Relaxed structures from a DFT study of atomic H adsorbed on Ru(0001) precovered with 5.9 NH per nm²

They can include metastable forms and reference structures, such as a clean host or a free molecule. Learned potentials proposed many of the starting structures, and made any amorphous part.

A slab (H6N6Ru64), relaxed in rev-vdW-DF2 with the first 32 atoms held:
76
Lattice="10.8425 0 0 -5.4212 9.3898 0 0 0 22.5" pbc="T T F"
Ru 0 1.565 6
Ru 2.711 1.565 6
Ru 5.421 1.565 6
Ru 8.132 1.565 6
Ru -1.355 3.912 6
Ru 1.355 3.912 6
Ru 4.066 3.912 6
Ru 6.777 3.912 6
Ru -2.711 6.26 6
Ru 0 6.26 6
Ru 2.711 6.26 6
Ru 5.421 6.26 6
Ru -4.066 8.607 6
Ru -1.355 8.607 6
Ru 1.355 8.607 6
Ru 4.066 8.607 6
Ru 1.355 0.783 8.138
Ru 4.066 0.783 8.138
Ru 6.777 0.783 8.138
Ru 9.487 0.783 8.138
Ru 0 3.13 8.138
Ru 2.711 3.13 8.138
Ru 5.421 3.13 8.138
Ru 8.132 3.13 8.138
Ru -1.355 5.477 8.138
Ru 1.355 5.477 8.138
Ru 4.066 5.477 8.138
Ru 6.777 5.477 8.138
Ru -2.711 7.825 8.138
Ru 0 7.825 8.138
Ru 2.711 7.825 8.138
Ru 5.421 7.825 8.138
Ru 1.361 3.891 10.237
Ru 6.787 3.911 10.25
Ru -1.371 8.606 10.235
Ru 4.089 8.615 10.243
Ru -0.019 1.58 10.276
Ru 2.732 1.575 10.286
Ru 5.405 1.562 10.277
Ru 8.152 1.568 10.284
Ru -1.345 3.892 10.274
Ru 4.057 3.895 10.275
Ru -2.733 6.269 10.281
Ru 0.018 6.263 10.286
Ru 2.698 6.263 10.282
Ru 5.439 6.269 10.255
Ru -4.068 8.576 10.29
Ru 1.347 8.595 10.284
Ru 1.345 0.772 12.302
Ru 6.776 0.817 12.306
Ru -1.401 5.457 12.305
Ru 4.056 0.852 12.406
Ru 9.486 0.86 12.395
Ru -0.062 3.097 12.4
Ru 2.794 3.097 12.407
Ru 5.349 3.061 12.396
Ru 8.23 3.071 12.398
Ru 1.366 5.544 12.45
Ru 4.094 5.465 12.352
Ru -2.727 7.808 12.388
Ru 2.629 7.807 12.45
Ru 6.807 5.512 12.488
Ru 0.046 7.781 12.461
Ru 5.462 7.814 12.482
N 6.814 3.795 13.591
N 1.362 3.863 13.593
N -1.386 8.64 13.624
N 4.037 8.693 13.622
N 5.381 6.218 13.702
N 1.348 7.039 13.808
H 1.37 3.849 14.618
H 6.807 3.774 14.616
H -1.396 8.655 14.649
H 4.031 8.694 14.647
H 5.369 6.202 14.729
H 1.349 7.041 14.834

A slab (H6N6Ru64), relaxed in rev-vdW-DF2 with the first 32 atoms held:
76
Lattice="10.8425 0 0 -5.4212 9.3898 0 0 0 22.5" pbc="T T F"
Ru 0 1.565 6
Ru 2.711 1.565 6
Ru 5.421 1.565 6
Ru 8.132 1.565 6
Ru -1.355 3.912 6
Ru 1.355 3.912 6
Ru 4.066 3.912 6
Ru 6.777 3.912 6
Ru -2.711 6.26 6
Ru 0 6.26 6
Ru 2.711 6.26 6
Ru 5.421 6.26 6
Ru -4.066 8.607 6
Ru -1.355 8.607 6
Ru 1.355 8.607 6
Ru 4.066 8.607 6
Ru 1.355 0.783 8.138
Ru 4.066 0.783 8.138
Ru 6.777 0.783 8.138
Ru 9.487 0.783 8.138
Ru 0 3.13 8.138
Ru 2.711 3.13 8.138
Ru 5.421 3.13 8.138
Ru 8.132 3.13 8.138
Ru -1.355 5.477 8.138
Ru 1.355 5.477 8.138
Ru 4.066 5.477 8.138
Ru 6.777 5.477 8.138
Ru -2.711 7.825 8.138
Ru 0 7.825 8.138
Ru 2.711 7.825 8.138
Ru 5.421 7.825 8.138
Ru -0.016 1.57 10.268
Ru 2.729 1.572 10.258
Ru 5.392 1.559 10.284
Ru 8.155 1.569 10.284
Ru -1.361 3.898 10.268
Ru 1.371 3.91 10.256
Ru 4.051 3.892 10.285
Ru 6.782 3.909 10.258
Ru -2.74 6.255 10.284
Ru 0.023 6.264 10.284
Ru 2.694 6.264 10.268
Ru 5.44 6.267 10.258
Ru -4.081 8.587 10.286
Ru -1.35 8.604 10.258
Ru 1.349 8.593 10.268
Ru 4.082 8.605 10.256
Ru 6.763 0.78 12.299
Ru -1.369 5.474 12.299
Ru 1.344 0.774 12.354
Ru 9.498 0.869 12.399
Ru -0.086 3.112 12.391
Ru 5.401 3.088 12.372
Ru 8.203 3.075 12.401
Ru 4.054 5.469 12.353
Ru 1.366 5.565 12.4
Ru -2.731 7.783 12.372
Ru 0.072 7.77 12.401
Ru 2.624 7.807 12.391
Ru 4.084 0.804 12.493
Ru 2.749 3.141 12.493
Ru 6.795 5.499 12.493
Ru 5.46 7.836 12.493
N 6.814 3.804 13.623
N 1.268 3.988 13.607
N -1.318 8.499 13.623
N 3.979 8.682 13.607
N 2.651 1.533 13.688
N 5.361 6.228 13.688
H 6.817 3.786 14.648
H 1.247 3.986 14.632
H -1.316 8.481 14.647
H 3.957 8.681 14.632
H 2.616 1.515 14.714
H 5.326 6.21 14.714

A slab (H6N6Ru64), relaxed in rev-vdW-DF2 with the first 32 atoms held:
76
Lattice="10.8425 0 0 -5.4212 9.3898 0 0 0 22.5" pbc="T T F"
Ru 0 1.565 6
Ru 2.711 1.565 6
Ru 5.421 1.565 6
Ru 8.132 1.565 6
Ru -1.355 3.912 6
Ru 1.355 3.912 6
Ru 4.066 3.912 6
Ru 6.777 3.912 6
Ru -2.711 6.26 6
Ru 0 6.26 6
Ru 2.711 6.26 6
Ru 5.421 6.26 6
Ru -4.066 8.607 6
Ru -1.355 8.607 6
Ru 1.355 8.607 6
Ru 4.066 8.607 6
Ru 1.355 0.783 8.138
Ru 4.066 0.783 8.138
Ru 6.777 0.783 8.138
Ru 9.487 0.783 8.138
Ru 0 3.13 8.138
Ru 2.711 3.13 8.138
Ru 5.421 3.13 8.138
Ru 8.132 3.13 8.138
Ru -1.355 5.477 8.138
Ru 1.355 5.477 8.138
Ru 4.066 5.477 8.138
Ru 6.777 5.477 8.138
Ru -2.711 7.825 8.138
Ru 0 7.825 8.138
Ru 2.711 7.825 8.138
Ru 5.421 7.825 8.138
Ru 1.346 3.918 10.23
Ru 6.796 3.901 10.227
Ru -1.336 8.596 10.227
Ru 4.057 8.613 10.23
Ru -0.015 1.574 10.277
Ru 2.729 1.568 10.287
Ru 5.401 1.577 10.288
Ru 8.155 1.578 10.283
Ru -1.355 3.886 10.283
Ru 4.073 3.896 10.286
Ru -2.731 6.272 10.288
Ru 0.023 6.273 10.283
Ru 2.696 6.269 10.277
Ru 5.439 6.263 10.286
Ru -4.059 8.591 10.286
Ru 1.356 8.581 10.283
Ru 1.321 0.803 12.312
Ru 6.806 0.765 12.305
Ru -1.325 5.46 12.305
Ru 4.031 5.498 12.312
Ru 9.491 0.868 12.405
Ru -0.072 3.084 12.405
Ru 2.778 3.091 12.447
Ru 8.202 3.09 12.405
Ru 1.359 5.563 12.405
Ru 0.07 7.785 12.405
Ru 2.638 7.779 12.405
Ru 5.489 7.786 12.447
Ru 4.065 0.85 12.451
Ru 5.362 3.098 12.451
Ru 6.776 5.545 12.452
Ru -2.769 7.793 12.451
N 1.319 3.933 13.589
N 6.821 3.888 13.613
N -1.311 8.583 13.613
N 4.03 8.628 13.589
N 4.07 2.345 13.81
N -4.061 7.041 13.81
H 1.309 3.94 14.614
H 6.836 3.88 14.638
H -1.295 8.574 14.638
H 4.02 8.635 14.613
H 4.075 2.345 14.836
H -4.058 7.037 14.836

A slab (H6N6Ru64), relaxed in rev-vdW-DF2 with the first 32 atoms held:
76
Lattice="10.8425 0 0 -5.4212 9.3898 0 0 0 22.5" pbc="T T F"
Ru 0 1.565 6
Ru 2.711 1.565 6
Ru 5.421 1.565 6
Ru 8.132 1.565 6
Ru -1.355 3.912 6
Ru 1.355 3.912 6
Ru 4.066 3.912 6
Ru 6.777 3.912 6
Ru -2.711 6.26 6
Ru 0 6.26 6
Ru 2.711 6.26 6
Ru 5.421 6.26 6
Ru -4.066 8.607 6
Ru -1.355 8.607 6
Ru 1.355 8.607 6
Ru 4.066 8.607 6
Ru 1.355 0.783 8.138
Ru 4.066 0.783 8.138
Ru 6.777 0.783 8.138
Ru 9.487 0.783 8.138
Ru 0 3.13 8.138
Ru 2.711 3.13 8.138
Ru 5.421 3.13 8.138
Ru 8.132 3.13 8.138
Ru -1.355 5.477 8.138
Ru 1.355 5.477 8.138
Ru 4.066 5.477 8.138
Ru 6.777 5.477 8.138
Ru -2.711 7.825 8.138
Ru 0 7.825 8.138
Ru 2.711 7.825 8.138
Ru 5.421 7.825 8.138
Ru 1.343 3.92 10.234
Ru 6.792 3.925 10.25
Ru -1.359 8.588 10.25
Ru 4.078 8.601 10.238
Ru -0.013 1.577 10.28
Ru 2.726 1.575 10.278
Ru 5.406 1.574 10.292
Ru 8.151 1.564 10.275
Ru -1.349 3.89 10.28
Ru 4.064 3.894 10.278
Ru -2.735 6.274 10.26
Ru 0.023 6.265 10.28
Ru 2.694 6.265 10.28
Ru 5.451 6.257 10.285
Ru -4.049 8.583 10.285
Ru 1.365 8.591 10.275
Ru 1.334 0.754 12.306
Ru 6.81 0.763 12.299
Ru 4.08 5.51 12.307
Ru 4.066 0.862 12.447
Ru 9.501 0.868 12.409
Ru -0.067 3.096 12.402
Ru 2.763 3.1 12.443
Ru 5.352 3.09 12.447
Ru 8.199 3.056 12.402
Ru -1.34 5.469 12.365
Ru 1.351 5.552 12.401
Ru 0.098 7.803 12.401
Ru 2.644 7.77 12.409
Ru 5.464 7.8 12.383
Ru 6.747 5.5 12.488
Ru -2.745 7.839 12.487
N 6.793 3.818 13.62
N 1.316 3.935 13.596
N -1.266 8.64 13.62
N 4.061 8.61 13.58
N -2.66 6.231 13.673
N 4.05 2.357 13.802
H 6.82 3.803 14.645
H 1.294 3.948 14.621
H -1.24 8.624 14.645
H 4.063 8.609 14.605
H -2.618 6.207 14.698
H 4.063 2.349 14.828

A slab (H7N6Ru64), relaxed in rev-vdW-DF2 with the first 32 atoms held:
77
Lattice="10.8425 0 0 -5.4212 9.3898 0 0 0 22.5" pbc="T T F"
Ru 0 1.565 6
Ru 2.711 1.565 6
Ru 5.421 1.565 6
Ru 8.132 1.565 6
Ru -1.355 3.912 6
Ru 1.355 3.912 6
Ru 4.066 3.912 6
Ru 6.777 3.912 6
Ru -2.711 6.26 6
Ru 0 6.26 6
Ru 2.711 6.26 6
Ru 5.421 6.26 6
Ru -4.066 8.607 6
Ru -1.355 8.607 6
Ru 1.355 8.607 6
Ru 4.066 8.607 6
Ru 1.355 0.783 8.138
Ru 4.066 0.783 8.138
Ru 6.777 0.783 8.138
Ru 9.487 0.783 8.138
Ru 0 3.13 8.138
Ru 2.711 3.13 8.138
Ru 5.421 3.13 8.138
Ru 8.132 3.13 8.138
Ru -1.355 5.477 8.138
Ru 1.355 5.477 8.138
Ru 4.066 5.477 8.138
Ru 6.777 5.477 8.138
Ru -2.711 7.825 8.138
Ru 0 7.825 8.138
Ru 2.711 7.825 8.138
Ru 5.421 7.825 8.138
Ru 0.006 1.545 10.239
Ru 4.084 3.923 10.249
Ru -2.725 6.259 10.236
Ru 2.733 6.268 10.242
Ru 2.702 1.545 10.271
Ru 8.142 1.545 10.275
Ru 5.433 1.565 10.252
Ru -1.336 3.916 10.288
Ru 1.34 3.917 10.279
Ru 6.755 3.921 10.284
Ru -0.008 6.246 10.281
Ru 5.417 6.23 10.283
Ru -4.046 8.618 10.288
Ru -1.374 8.606 10.277
Ru 1.377 8.61 10.279
Ru 4.048 8.621 10.274
Ru 2.744 3.13 12.34
Ru 8.087 3.108 12.306
Ru 5.403 7.808 12.3
Ru 0.009 7.855 12.302
Ru 4.024 0.731 12.403
Ru 6.867 0.722 12.399
Ru 9.428 0.747 12.401
Ru 1.407 0.77 12.415
Ru 1.276 5.459 12.446
Ru 6.762 5.465 12.388
Ru -2.718 7.852 12.416
Ru 2.709 7.904 12.394
Ru 0.014 3.194 12.453
Ru 5.447 3.164 12.491
Ru -1.313 5.439 12.468
Ru 4.108 5.468 12.483
N -0.021 1.53 13.61
N 5.481 1.466 13.61
N -2.745 6.259 13.647
N 2.68 6.348 13.622
H -2.715 9.362 13.555
N 4.019 3.874 13.704
N -0.006 4.69 13.806
H 5.479 1.443 14.635
H -0.014 1.512 14.635
H 2.672 6.349 14.647
H 4.011 3.862 14.73
H -2.754 6.268 14.672
H -0.004 4.694 14.832

A slab (H7N6Ru64), relaxed in rev-vdW-DF2 with the first 32 atoms held:
77
Lattice="10.8425 0 0 -5.4212 9.3898 0 0 0 22.5" pbc="T T F"
Ru 0 1.565 6
Ru 2.711 1.565 6
Ru 5.421 1.565 6
Ru 8.132 1.565 6
Ru -1.355 3.912 6
Ru 1.355 3.912 6
Ru 4.066 3.912 6
Ru 6.777 3.912 6
Ru -2.711 6.26 6
Ru 0 6.26 6
Ru 2.711 6.26 6
Ru 5.421 6.26 6
Ru -4.066 8.607 6
Ru -1.355 8.607 6
Ru 1.355 8.607 6
Ru 4.066 8.607 6
Ru 1.355 0.783 8.138
Ru 4.066 0.783 8.138
Ru 6.777 0.783 8.138
Ru 9.487 0.783 8.138
Ru 0 3.13 8.138
Ru 2.711 3.13 8.138
Ru 5.421 3.13 8.138
Ru 8.132 3.13 8.138
Ru -1.355 5.477 8.138
Ru 1.355 5.477 8.138
Ru 4.066 5.477 8.138
Ru 6.777 5.477 8.138
Ru -2.711 7.825 8.138
Ru 0 7.825 8.138
Ru 2.711 7.825 8.138
Ru 5.421 7.825 8.138
Ru 2.716 1.54 10.228
Ru 6.777 3.894 10.223
Ru -0.015 6.266 10.225
Ru 4.056 8.609 10.224
Ru 0.009 1.55 10.258
Ru 5.396 1.573 10.273
Ru 8.148 1.571 10.29
Ru -1.364 3.921 10.261
Ru 1.369 3.916 10.293
Ru 4.075 3.888 10.268
Ru -2.708 6.23 10.269
Ru 2.697 6.28 10.27
Ru 5.437 6.267 10.28
Ru -4.09 8.621 10.274
Ru -1.336 8.619 10.274
Ru 1.355 8.58 10.268
Ru 6.714 0.741 12.315
Ru -0.064 3.09 12.318
Ru 3.983 5.428 12.332
Ru -2.779 7.78 12.344
Ru 1.38 0.83 12.372
Ru 4.133 0.764 12.413
Ru 9.534 0.796 12.409
Ru 5.461 3.124 12.373
Ru 8.173 3.155 12.415
Ru -1.302 5.478 12.368
Ru 0.014 7.88 12.405
Ru 2.725 7.865 12.379
Ru 2.737 3.187 12.477
Ru 1.418 5.469 12.477
Ru 6.796 5.52 12.476
Ru 5.47 7.818 12.482
H 9.419 2.304 13.516
N 2.747 1.534 13.646
N -0.009 6.299 13.65
N 6.782 3.877 13.666
N 4.042 8.629 13.671
N 2.77 4.728 13.786
N -4.017 7.065 13.778
H 2.769 1.513 14.671
H 6.801 3.849 14.691
H -0.015 6.323 14.675
H 4.028 8.656 14.696
H 2.774 4.73 14.811
H -4.012 7.064 14.803

A slab (H7N6Ru64), relaxed in rev-vdW-DF2 with the first 32 atoms held:
77
Lattice="10.8425 0 0 -5.4212 9.3898 0 0 0 22.5" pbc="T T F"
Ru 0 1.565 6
Ru 2.711 1.565 6
Ru 5.421 1.565 6
Ru 8.132 1.565 6
Ru -1.355 3.912 6
Ru 1.355 3.912 6
Ru 4.066 3.912 6
Ru 6.777 3.912 6
Ru -2.711 6.26 6
Ru 0 6.26 6
Ru 2.711 6.26 6
Ru 5.421 6.26 6
Ru -4.066 8.607 6
Ru -1.355 8.607 6
Ru 1.355 8.607 6
Ru 4.066 8.607 6
Ru 1.355 0.783 8.138
Ru 4.066 0.783 8.138
Ru 6.777 0.783 8.138
Ru 9.487 0.783 8.138
Ru 0 3.13 8.138
Ru 2.711 3.13 8.138
Ru 5.421 3.13 8.138
Ru 8.132 3.13 8.138
Ru -1.355 5.477 8.138
Ru 1.355 5.477 8.138
Ru 4.066 5.477 8.138
Ru 6.777 5.477 8.138
Ru -2.711 7.825 8.138
Ru 0 7.825 8.138
Ru 2.711 7.825 8.138
Ru 5.421 7.825 8.138
Ru -0.001 1.576 10.236
Ru -1.336 3.925 10.24
Ru 4.052 3.916 10.233
Ru 5.413 6.249 10.243
Ru 1.364 8.585 10.23
Ru 4.053 8.603 10.237
Ru 2.705 1.574 10.267
Ru 5.435 1.559 10.284
Ru 8.134 1.561 10.291
Ru 1.344 3.886 10.284
Ru 6.769 3.917 10.291
Ru -2.692 6.243 10.264
Ru -0.013 6.265 10.283
Ru 2.736 6.264 10.298
Ru -4.067 8.611 10.278
Ru -1.333 8.6 10.262
Ru 4.012 0.745 12.325
Ru 1.362 5.458 12.309
Ru -2.639 7.811 12.332
Ru 9.55 0.733 12.361
Ru 1.383 0.782 12.412
Ru 2.718 3.134 12.362
Ru -1.369 5.549 12.398
Ru 6.789 5.535 12.374
Ru -0.055 7.776 12.402
Ru 2.742 7.841 12.378
Ru 5.381 7.805 12.351
Ru 6.791 0.834 12.465
Ru 0.045 3.108 12.477
Ru 5.459 3.067 12.479
Ru 8.054 3.114 12.454
Ru 4.054 5.495 12.491
H -2.744 9.379 13.476
N -1.368 3.986 13.621
N 1.341 8.544 13.616
N 0.014 1.481 13.687
N 4.011 3.857 13.676
N 5.479 6.326 13.68
N 6.778 2.337 13.808
H -1.383 3.996 14.647
H 1.333 8.512 14.64
H 0.016 1.458 14.713
H 4.019 3.854 14.702
H 5.498 6.337 14.705
H 6.772 2.339 14.833

A slab (H7N6Ru64), relaxed in rev-vdW-DF2 with the first 32 atoms held:
77
Lattice="10.8425 0 0 -5.4212 9.3898 0 0 0 22.5" pbc="T T F"
Ru 0 1.565 6
Ru 2.711 1.565 6
Ru 5.421 1.565 6
Ru 8.132 1.565 6
Ru -1.355 3.912 6
Ru 1.355 3.912 6
Ru 4.066 3.912 6
Ru 6.777 3.912 6
Ru -2.711 6.26 6
Ru 0 6.26 6
Ru 2.711 6.26 6
Ru 5.421 6.26 6
Ru -4.066 8.607 6
Ru -1.355 8.607 6
Ru 1.355 8.607 6
Ru 4.066 8.607 6
Ru 1.355 0.783 8.138
Ru 4.066 0.783 8.138
Ru 6.777 0.783 8.138
Ru 9.487 0.783 8.138
Ru 0 3.13 8.138
Ru 2.711 3.13 8.138
Ru 5.421 3.13 8.138
Ru 8.132 3.13 8.138
Ru -1.355 5.477 8.138
Ru 1.355 5.477 8.138
Ru 4.066 5.477 8.138
Ru 6.777 5.477 8.138
Ru -2.711 7.825 8.138
Ru 0 7.825 8.138
Ru 2.711 7.825 8.138
Ru 5.421 7.825 8.138
Ru 0.002 1.545 10.226
Ru 4.071 3.918 10.249
Ru -2.721 6.261 10.226
Ru 2.732 6.27 10.244
Ru 1.371 8.599 10.246
Ru 2.688 1.56 10.259
Ru 5.434 1.567 10.286
Ru 8.141 1.554 10.259
Ru -1.343 3.915 10.288
Ru 1.353 3.904 10.284
Ru 6.771 3.924 10.261
Ru 5.414 6.235 10.289
Ru -0.008 6.261 10.284
Ru -4.051 8.611 10.295
Ru -1.367 8.589 10.254
Ru 4.038 8.612 10.294
Ru 4.021 0.753 12.311
Ru 8.052 3.082 12.314
Ru 5.387 7.804 12.313
Ru 1.391 0.785 12.415
Ru 6.8 0.834 12.39
Ru 9.476 0.785 12.38
Ru 2.752 3.094 12.358
Ru 5.489 3.112 12.397
Ru 6.774 5.471 12.378
Ru -2.69 7.842 12.41
Ru -0.004 7.882 12.361
Ru 0.013 3.18 12.473
Ru 1.29 5.439 12.457
Ru -1.306 5.46 12.475
Ru 4.114 5.454 12.479
Ru 2.721 7.872 12.487
H -2.786 9.338 13.522
N -0.014 1.526 13.646
N 4.11 3.793 13.657
N -2.75 6.262 13.652
N 2.721 6.257 13.656
N 1.283 8.698 13.667
N -0.009 4.688 13.805
H -0.008 1.504 14.671
H 4.13 3.773 14.682
H 2.69 6.234 14.682
H -2.761 6.274 14.677
H 1.279 8.718 14.692
H -0.005 4.689 14.83

A slab (H7N6Ru64), relaxed in rev-vdW-DF2 with the first 32 atoms held:
77
Lattice="10.8425 0 0 -5.4212 9.3898 0 0 0 22.5" pbc="T T F"
Ru 0 1.565 6
Ru 2.711 1.565 6
Ru 5.421 1.565 6
Ru 8.132 1.565 6
Ru -1.355 3.912 6
Ru 1.355 3.912 6
Ru 4.066 3.912 6
Ru 6.777 3.912 6
Ru -2.711 6.26 6
Ru 0 6.26 6
Ru 2.711 6.26 6
Ru 5.421 6.26 6
Ru -4.066 8.607 6
Ru -1.355 8.607 6
Ru 1.355 8.607 6
Ru 4.066 8.607 6
Ru 1.355 0.783 8.138
Ru 4.066 0.783 8.138
Ru 6.777 0.783 8.138
Ru 9.487 0.783 8.138
Ru 0 3.13 8.138
Ru 2.711 3.13 8.138
Ru 5.421 3.13 8.138
Ru 8.132 3.13 8.138
Ru -1.355 5.477 8.138
Ru 1.355 5.477 8.138
Ru 4.066 5.477 8.138
Ru 6.777 5.477 8.138
Ru -2.711 7.825 8.138
Ru 0 7.825 8.138
Ru 2.711 7.825 8.138
Ru 5.421 7.825 8.138
Ru 4.085 3.911 10.248
Ru 4.05 8.62 10.246
Ru 8.149 1.546 10.275
Ru 0 1.563 10.258
Ru 2.716 1.552 10.273
Ru 5.436 1.565 10.255
Ru -1.337 3.921 10.277
Ru 1.34 3.915 10.275
Ru 6.755 3.919 10.294
Ru -0.011 6.246 10.266
Ru 5.415 6.239 10.275
Ru -2.713 6.254 10.252
Ru 2.716 6.264 10.261
Ru -4.05 8.611 10.281
Ru -1.373 8.603 10.28
Ru 1.382 8.606 10.28
Ru 2.719 3.13 12.345
Ru 8.135 3.115 12.304
Ru 0.026 7.816 12.297
Ru 5.405 7.812 12.348
Ru 4.053 0.728 12.409
Ru 1.434 0.777 12.409
Ru 6.813 0.756 12.374
Ru 0.018 3.22 12.396
Ru -1.29 5.433 12.407
Ru 1.266 5.449 12.389
Ru 6.751 5.48 12.387
Ru -2.728 7.86 12.416
Ru 9.459 0.789 12.483
Ru 5.457 3.133 12.496
Ru 4.106 5.443 12.474
Ru 2.695 7.875 12.474
N 0.059 1.655 13.614
N -2.688 6.23 13.611
N 2.611 6.242 13.621
H -2.682 9.38 13.556
N 5.478 1.46 13.652
N 4.032 3.862 13.691
N 4.126 8.584 13.692
H 0.094 1.656 14.638
H -2.68 6.23 14.636
H 2.617 6.214 14.646
H 5.467 1.443 14.677
H 4.003 3.844 14.716
H 4.148 8.564 14.718
